Relaxed structures: amorphous Hf50Y26Si24 oxide

A learned potential made each cell by melting and quenching, and DFT then relaxed it at 0 K.

A cell of the glass, with its volume free (Hf18O67Si8Y10), relaxed in r2SCAN+rVV10:
103
Lattice="10.9902 0 0 0 10.9902 0 0 0 10.9902" pbc="T T T"
O 0.676 0.403 0.05
Hf 6.985 5.186 0.136
Si 3.765 9.676 0.079
Y 5.555 1.698 0.323
O 3.57 3.047 0.488
Y 6.993 8.936 0.485
O 8.131 6.929 0.587
Hf 1.394 7.263 0.584
O 8.867 1.871 0.674
O 9.031 4.412 0.712
O 2.325 9.606 0.914
Si 9.91 3.002 1.033
O 4.817 8.854 0.99
O 10.558 7.999 1.434
Si 1.477 10.945 1.425
O 6.535 0.027 1.537
Hf 9.765 6.127 1.713
O 6.4 4.352 1.852
O 2.333 1.164 2.019
O 0.602 5.546 2.256
O 2.461 7.307 2.315
Hf 3.25 2.859 2.447
O 10.476 2.796 2.519
O 0.572 10.496 2.679
O 3.893 4.907 2.776
O 4.975 2.208 2.874
O 6.029 6.717 2.875
O 7.474 9.007 2.94
Si 7.198 10.668 2.947
O 8.753 0.141 2.962
Si 5.528 5.161 2.971
Y 4.288 8.105 3.014
Y 9.961 9.131 3.229
O 8.938 6.467 3.467
Hf 2.007 5.841 3.703
Hf 9.824 1.537 3.926
O 3.63 9.876 4.002
O 2.057 3.482 4.066
O 6.396 0.104 4.283
O 0.675 7.845 4.348
Hf 7.492 7.447 4.389
O 5.944 4.81 4.526
O 8.236 2.369 4.69
Y 6.037 2.477 4.775
O 3.543 6.685 4.772
Y 1.632 9.994 4.875
O 10.426 10.868 4.99
O 5.644 8.197 5.061
O 9.072 8.444 5.215
Si 1.463 2.674 5.367
O 10.824 2.656 5.427
O 1.995 1.121 5.461
O 1.1 5.487 5.538
Hf 4.959 10.116 5.54
O 4.763 1.135 6.116
Hf 5.055 6.32 6.106
Hf 10.9 7.132 6.07
O 7.297 6.607 6.318
O 4.189 4.578 6.497
Y 8.94 3.047 6.743
O 0.599 9.076 6.734
O 3.214 10.003 6.673
O 2.141 3.107 6.776
O 9.543 5.418 6.821
Y 9.543 10.08 6.805
O 6.66 2.96 6.999
O 6.211 10.054 7.118
Hf 2.286 5.163 7.291
O 8.358 0.877 7.357
Hf 2.999 1.148 7.403
Si 8.423 6.42 7.52
O 3.701 7.177 7.544
O 1.169 6.86 7.627
O 9.3 7.824 7.706
Hf 6.361 0.887 7.769
O 5.825 5.815 8.086
Hf 2.13 8.614 8.14
Hf 5.282 3.863 8.275
O 4.548 1.912 8.469
O 10.657 0.194 8.623
O 0.875 4.516 8.653
O 2.164 10.651 8.717
O 9.256 2.992 8.871
O 3.453 4.483 8.897
O 1.771 1.969 9.113
O 8.382 5.821 9.071
Hf 5.029 7.231 9.315
Si 1.018 0.557 9.444
O 6.563 8.317 9.448
Hf 10.136 4.607 9.535
O 6.736 0.763 9.686
Y 8.891 0.84 9.836
O 0.938 8.376 9.82
O 3.562 8.656 9.769
O 6.298 3.636 10.021
Y 9.705 8.021 9.966
Hf 2.168 3.819 10.272
O 8.801 9.789 10.64
O 10.693 6.188 10.728
O 4.148 0.18 10.771
O 2.295 5.675 10.924
O 5.365 6.217 10.938
O 0.163 3.358 10.979

A cell of the glass, with its volume free (Hf17O64Si9Y8), relaxed in r2SCAN+rVV10:
98
Lattice="10.7102 0 0 0 10.7102 0 0 0 10.7102" pbc="T T T"
Y 1.573 2.456 0.028
Hf 9.598 0.341 0.089
Y 5.614 2.54 0.058
O 8.192 9.44 0.437
Hf 8.963 7.426 0.451
O 0.922 0.434 0.577
Si 1.553 7.822 0.612
O 5.787 0.211 0.804
O 6.441 4.347 0.984
O 0.106 8.494 0.969
Si 0.405 5 1.31
O 9.626 5.725 1.329
O 1.561 6.351 1.264
O 8.151 1.611 1.387
Hf 8.402 3.617 1.521
O 7.179 7.034 1.471
O 2.57 8.7 1.602
Hf 4.569 9.587 1.615
O 10.423 3.406 1.747
O 4.592 6.124 1.839
O 2.216 2.743 2.16
O 9.825 10.693 2.163
O 3.455 0.401 2.329
O 4.833 2.823 2.273
Hf 1.006 10.132 2.341
Hf 7.833 10.572 2.676
Si 3.519 2.007 2.757
O 6.112 9.053 2.784
Hf 5.618 4.706 2.874
Si 7.058 7.687 2.938
O 0.857 5.077 3.099
O 8.488 8.447 3.142
Y 2.935 6.4 3.168
O 7.537 4.273 3.275
O 6.745 1.015 3.781
Y 0.388 2.786 3.787
O 1.307 0.708 3.884
O 6.5 6.564 3.939
O 0.639 8.841 3.96
O 4.296 5.133 4.341
O 3.402 2.092 4.391
O 3.7 8.067 4.355
O 9.115 2.632 4.505
Si 0.337 5.799 4.514
O 9.606 6.506 4.466
O 8.894 10.493 4.574
O 1.568 6.66 5.025
Si 2.323 1.134 5.133
Hf 9.485 8.605 5.085
Y 8.377 4.631 5.259
Hf 7.841 1.297 5.395
O 0.115 4.461 5.411
Hf 2.153 8.71 5.391
O 7.516 8.469 5.722
Y 5.286 6.614 5.785
O 2.934 10.566 5.861
O 1.253 2 6.008
O 6.814 3.093 6.062
O 0.277 9.692 6.508
O 6.794 0.121 6.697
O 7.234 5.945 6.674
O 9.905 7.486 6.919
O 5.122 8.586 6.892
Si 6.66 9.238 6.865
O 4.383 2.143 7.007
O 9.337 1.618 7.076
Si 5.604 3.168 7.15
O 4.903 4.666 7.188
O 2.338 7.937 7.227
Y 0.775 3.887 7.457
O 9.271 4.478 7.75
Hf 0.255 0.686 7.763
O 2.412 5.021 7.961
Hf 8.571 6.409 8.06
Hf 0.526 8.39 8.258
O 7.295 8.768 8.325
Hf 3.462 1.048 8.374
O 1.665 2.076 8.435
Si 3.91 5.126 8.466
O 2.202 10.164 8.455
O 6.357 2.891 8.577
Hf 3.763 8.619 8.601
Hf 8.427 2.68 8.678
O 4.422 6.677 8.664
O 4.889 10.362 8.778
O 10.247 9.983 9.078
O 10.079 7.175 9.441
O 10.181 1.866 9.528
O 7.757 0.876 9.576
O 4.413 4.419 9.824
O 7.646 6.575 9.803
O 2.034 7.95 9.795
Hf 6.64 9.984 9.833
O 3.666 1.765 10.178
O 8.397 3.725 10.276
O 0.923 4.469 10.57
Y 5.638 6.213 10.649
O 4.935 8.549 10.576

A cell of the glass, with its volume free (Hf18O67Si8Y10), relaxed in r2SCAN+rVV10:
103
Lattice="10.9377 0 0 0 10.9377 0 0 0 10.9377" pbc="T T T"
Hf 4.42 10.668 0.074
O 0.405 0.515 0.397
Hf 7.281 9.261 0.362
O 8.777 7.609 0.475
Hf 8.151 4.043 0.603
Hf 2.11 1.979 0.726
O 10.174 3.915 0.69
O 6.054 4.373 0.711
O 3.536 3.404 0.994
O 4.196 6.793 1.187
Hf 2.104 7.198 1.211
O 1.754 9.258 1.468
O 5.716 9.967 1.469
O 7.592 2.403 1.604
O 0.715 5.814 1.56
O 3.547 0.712 1.768
Y 5.306 2.44 1.783
O 6.643 7.592 2.002
Y 10.379 10.183 2.14
O 8.541 5.238 2.221
O 8.211 9.551 2.202
O 1.185 2.572 2.401
Si 5.154 7.145 2.452
O 9.532 1.103 2.787
Y 10.649 4.315 2.944
Hf 8.513 7.254 2.892
Si 8.101 1.706 2.981
O 10.297 8.151 3.141
O 6.74 0.803 3.304
O 2.411 7.151 3.341
O 4.701 8.484 3.337
O 1.018 0.114 3.408
Hf 6.501 9.672 3.428
Y 3.007 10.077 3.414
O 5.216 5.874 3.454
Si 1.207 1.675 3.773
O 5.137 2.711 4.175
O 7.94 2.764 4.215
O 2.77 1.567 4.383
O 2.913 4.132 4.376
O 7.543 8.389 4.431
O 8.412 6.145 4.629
O 0.258 2.575 4.689
O 0.236 5.452 4.682
Hf 3.453 5.956 4.737
Y 6.85 4.742 4.757
Y 0.668 7.647 4.777
Si 3.672 2.828 4.944
O 5.175 10.517 5.004
Hf 6.475 1.544 5.408
O 2.13 9.318 5.355
O 7.824 0.045 5.516
O 10.403 0.302 5.821
O 4.967 5.426 5.943
O 2.19 6.357 6.217
Y 8.07 7.509 6.444
O 4.079 2.786 6.519
O 6.843 3.199 6.462
O 10.493 7.117 6.633
Si 5.331 10.084 6.603
Si 9.064 10.746 6.553
Hf 10.881 2.031 6.688
Hf 0.512 5.204 6.679
Si 2.275 9.978 6.839
O 2.018 0.619 6.855
O 9.781 3.756 6.92
O 1.445 3.456 6.986
O 6.15 8.748 7.005
O 9.281 9.253 7.048
O 5.847 0.578 7.224
O 7.272 5.554 7.279
O 3.877 9.718 7.284
Hf 5.199 4.339 7.66
O 8.848 0.889 7.817
O 1.522 9.11 8.003
Hf 8.196 4.031 8.147
Y 2.573 2.176 8.356
Hf 10.718 8.002 8.49
O 0.374 1.583 8.591
O 0.142 5.764 8.727
O 8.784 7.527 8.758
O 6.48 3.317 8.861
O 4.892 5.928 8.947
Y 4.891 8.093 8.862
O 3.947 3.644 9.115
Y 6.843 1.129 9.229
O 10.535 9.877 9.464
Hf 9.944 0.9 9.82
O 8.701 2.623 9.822
O 5.892 9.986 9.76
O 8.269 5.313 9.907
O 2.717 0.611 10.115
Si 8.118 6.926 10.08
O 1.47 3.217 10.244
O 6.631 7.568 10.164
O 3.409 8.981 10.276
Hf 1.457 9.763 10.33
O 0.822 7.805 10.398
Hf 0.618 4.981 10.551
O 8.28 10.86 10.607
Hf 4.317 4.889 10.677
O 2.486 5.774 10.657
O 5.38 1.456 10.777

A cell of the glass, with its volume free (Hf17O64Si9Y8), relaxed in r2SCAN+rVV10:
98
Lattice="10.8223 0 0 0 10.8223 0 0 0 10.8223" pbc="T T T"
Hf 7.396 3.517 0.077
O 0.522 1.463 0.283
O 3.446 5.534 0.299
O 9.347 7.371 0.367
O 3.994 10.812 0.372
O 1.032 4.056 0.491
O 1.223 9.631 0.553
O 2.97 2.283 0.815
Si 3.666 7.126 0.817
Hf 10.119 9.122 0.819
O 9.16 0.195 0.972
Y 7.241 7.268 0.976
O 6.166 9.168 1
Y 10.374 5.559 1.076
Hf 2.279 0.394 1.238
Si 10.03 1.569 1.233
O 7.776 5.097 1.177
O 6.331 2.194 1.309
O 9.161 2.939 1.288
O 5.017 6.839 1.787
Y 7.083 0.023 1.873
O 2.614 7.616 1.896
Y 2.586 4.118 2.051
O 8.498 8.81 2.315
O 10.691 1.302 2.734
O 1.121 5.508 2.727
O 0.007 8.073 2.66
O 9.012 6.195 3.056
O 2.608 0.451 3.155
Y 7.776 4.34 3.232
Si 9.324 7.774 3.277
Si 5.191 6.794 3.459
Hf 1.703 7.223 3.641
O 3.759 3.118 3.658
O 5.744 5.256 3.693
O 6.275 7.877 3.892
O 7.523 0.025 4.023
Si 10.564 2.125 4.136
O 9.193 2.954 4.148
O 3.752 6.909 4.242
O 1.121 2.983 4.288
O 6.666 2.85 4.482
Hf 2.846 1.666 4.687
O 9.176 8.01 4.857
O 1.57 8.822 4.886
Hf 5.044 3.844 5.199
Hf 7.882 1.524 5.29
O 10.287 1.164 5.449
O 0.94 6.194 5.368
Y 7.163 9.022 5.614
O 3.222 4.681 5.843
O 4.439 2.035 5.959
O 3.008 10.737 6.022
Hf 1.329 4.284 6.244
Si 2.089 9.392 6.275
Hf 9.954 6.784 6.383
O 1.85 2.237 6.528
O 10.186 4.609 6.516
O 5.764 5.104 6.534
O 6.935 0.229 6.579
Y 3.979 6.629 6.581
O 5.878 7.77 6.916
O 7.968 2.562 7.053
O 8.353 5.91 7.221
O 8.941 8.51 7.208
O 2.788 8.296 7.253
O 0.896 9.895 7.297
Hf 0.325 1.022 7.378
Hf 3.749 1.094 7.686
O 9.333 0.268 7.952
O 0.298 7.106 7.964
Hf 8.955 3.969 8.1
Hf 6.58 6.26 8.113
O 1.537 4.817 8.298
O 10.703 2.685 8.416
Si 9.05 9.531 8.441
Hf 7.256 1.017 8.477
O 4.392 10.254 8.478
O 5.351 1.941 8.634
O 4.538 5.759 8.701
O 1.996 1.045 8.832
O 7.53 9.765 8.992
Si 0.569 5.926 9.055
O 7.367 4.698 9.215
Y 1.693 8.743 9.273
O 3.351 3.377 9.371
O 10.083 5.09 9.545
O 8.337 2.37 9.566
O 10.188 9.268 9.574
Hf 1.398 2.895 9.784
Si 4.171 4.714 9.845
O 6.466 7.472 9.765
Hf 5.53 9.359 9.93
O 6.341 0.479 10.336
O 1.163 6.782 10.29
O 3.801 8.124 10.378
Hf 4.832 1.832 10.711
O 5.354 3.943 10.671

A cell of the glass, with its volume free (Hf18O67Si8Y10), relaxed in r2SCAN+rVV10:
103
Lattice="10.9988 0 0 0 10.9988 0 0 0 10.9988" pbc="T T T"
O 3.171 3.016 0.073
O 7.648 3.249 0.185
Hf 4.444 4.7 0.226
Hf 0.437 0.254 0.431
Si 9.399 6.165 0.733
Y 1.365 4.274 0.932
O 6.786 8.588 0.923
O 2.296 0.505 1.005
O 5.178 0.588 0.974
O 7.821 6.08 1.171
Si 6.487 7.014 1.153
O 10.226 4.875 1.28
O 3.028 5.552 1.337
O 9.941 7.461 1.496
O 10.717 1.848 1.64
O 10.976 9.792 1.611
O 5.253 3.618 1.682
Y 8.858 3.142 1.808
Hf 6.909 10.695 1.858
Y 3.803 1.833 2.179
O 5.648 6.455 2.444
Si 10.965 8.368 2.393
O 7.782 1.359 2.477
O 1.393 7.673 2.478
O 1.812 2.884 2.625
O 8.295 9.638 2.797
Si 0.508 2.009 3.056
Y 3.3 7.029 3.122
O 4.293 8.978 3.108
Hf 5.738 4.573 3.419
O 0.744 0.484 3.609
O 7.811 4.078 3.553
O 5.868 0.001 3.664
O 10.407 8.457 4.001
O 5.264 2.682 4.05
O 10.605 2.811 4.131
O 3.932 5.051 4.121
Si 5.173 9.652 4.256
O 3.105 0.999 4.363
Y 7.27 1.649 4.595
Hf 8.536 9.171 4.585
O 6.495 8.741 4.743
Si 1.695 0.376 4.905
O 2.105 6.996 5.228
Hf 8.488 4.857 5.326
O 10.448 5.129 5.281
O 2.373 3.558 5.401
O 6.419 5.168 5.367
O 4.451 7.127 5.417
O 8.393 7.126 5.444
O 8.506 10.948 5.507
O 4.401 9.98 5.636
Hf 4.061 2.288 5.66
O 1.804 10.018 5.786
Hf 0.47 3.448 5.942
Y 0.004 7.174 5.854
Hf 3.238 5.401 6.005
O 1.009 1.349 6.059
O 8.284 3.031 6.092
Hf 6.338 7.106 6.089
O 5.879 1.645 6.401
Hf 3.159 8.488 6.52
O 1.339 5.118 7.044
O 4.248 3.817 7.135
O 3.407 1.288 7.27
O 5.452 8.461 7.34
Y 8.981 0.871 7.535
O 1.262 8.005 7.501
Y 6.603 3.748 7.627
O 8.377 5.277 7.622
Y 5.331 10.767 7.607
O 10.521 2.846 7.69
O 5.863 5.912 7.721
Hf 1.673 0.147 7.775
O 10.752 10.477 7.781
O 3.401 6.842 7.852
O 9.87 7.402 7.929
O 3.232 9.842 8.125
O 7.474 10.35 8.196
O 7.458 2.008 8.695
Si 8.725 6.49 8.659
O 1.682 2.013 8.837
Hf 1.698 6.036 8.817
Hf 3.619 2.791 8.942
Hf 5.175 7.268 8.94
O 7.431 7.448 9.057
Hf 0.055 8.774 9.063
Si 0.229 2.764 9.158
O 4.673 1.094 9.439
O 3.253 5.002 9.528
O 5.427 3.565 9.649
O 0.648 4.235 9.735
O 5.343 9.195 9.795
O 1.365 10.329 9.804
Hf 7.545 9.392 9.907
O 10.49 1.666 10.077
O 9.381 6.089 10.1
O 1.043 7.337 10.106
O 9.505 9.298 10.142
Hf 6.544 1.895 10.429
Y 3.7 10.47 10.589
O 5.522 6.49 10.876
O 7.535 0.136 10.956

A cell of the glass, with its volume free (Hf17O64Si9Y8), relaxed in r2SCAN+rVV10:
98
Lattice="10.7652 0 0 0 10.7652 0 0 0 10.7652" pbc="T T T"
Y 3.631 2.869 0.028
Si 1.927 0.04 0.394
O 9.937 3.606 0.352
O 1.238 6.827 0.501
O 3.174 5.071 0.558
O 8.732 10.057 0.644
O 2.502 9.364 0.746
Hf 0.987 4.796 0.763
Y 8.572 5.325 0.758
O 7.631 7.619 0.765
Y 9.004 1.619 0.883
O 0.523 0.515 1.062
O 2.859 1.106 1.292
O 6.125 9.666 1.334
O 7.445 3.573 1.48
Si 7.652 9.152 1.455
Y 5.014 0.606 2.032
O 4.913 2.849 1.951
Hf 2.081 7.833 2.003
O 1.737 3.595 2.225
O 10.399 5.403 2.204
Si 6.161 3.758 2.481
Hf 1.305 1.699 2.682
O 10.082 2.109 2.704
O 5.409 5.192 2.651
O 7.34 1.012 2.799
O 4.014 7.874 2.809
O 8.14 5.823 2.995
O 7.867 8.91 3.076
Y 6.325 7.095 3.18
O 2.043 6.306 3.432
O 1.023 8.642 3.418
Y 3.296 4.495 3.543
Si 9.574 5.404 3.601
O 3.567 10.363 3.666
O 3.062 2.28 3.919
Hf 8.538 2.263 3.985
O 6.694 3.286 3.967
Si 4.005 8.869 4.1
O 1.181 0.727 4.455
O 9.626 4.015 4.502
O 5.573 8.885 4.48
Hf 7.108 10.305 4.483
O 9.097 0.393 4.618
O 10.174 6.334 4.802
O 5.414 0.875 4.953
Hf 1.201 7.394 5.005
O 6.673 6.442 5.239
Hf 3.144 0.923 5.293
O 1.895 4.596 5.418
O 3.102 8.384 5.389
O 4.861 4.437 5.457
O 10.531 8.685 5.818
Hf 10.624 10.601 5.756
O 7.84 2.141 5.889
Hf 5.835 2.648 5.873
O 7.56 9.52 6.153
Hf 0.017 4.632 6.339
Si 5.744 5.763 6.397
Y 8.464 7.644 6.503
O 3.781 2.423 6.576
O 4.145 6.124 6.804
O 1.634 0.421 6.853
Hf 3.161 4.29 7.02
O 0.814 6.553 7.048
O 10.096 2.833 7.142
O 6.546 4.489 7.22
O 8.991 5.436 7.203
O 9.631 0.009 7.48
O 6.283 6.979 7.583
Y 4.125 8.142 7.573
O 3.953 10.583 7.593
O 6.218 1.754 7.687
Hf 8.37 1.632 7.792
O 1.366 4.026 7.839
O 2.105 8.87 8.096
Si 2.375 10.454 8.1
Si 7.878 4.771 8.185
O 8.413 8.34 8.672
Hf 5.607 0.278 8.921
O 8.337 3.374 8.864
O 4.042 4.322 9.023
O 3.001 6.735 9.143
Hf 1.003 7.143 9.082
O 5.459 9.03 9.117
O 7.57 0.264 9.187
Hf 10.701 3.233 9.177
Hf 9.403 9.956 9.393
O 7.682 5.688 9.499
O 2.144 0.399 9.555
O 9.86 1.357 9.577
O 10.761 5.391 9.642
Hf 6.734 7.541 9.56
O 0.139 8.788 9.71
Si 3.909 5.676 9.983
O 1.556 3.127 10.327
O 5.268 6.403 10.377
O 5.012 1.161 10.52
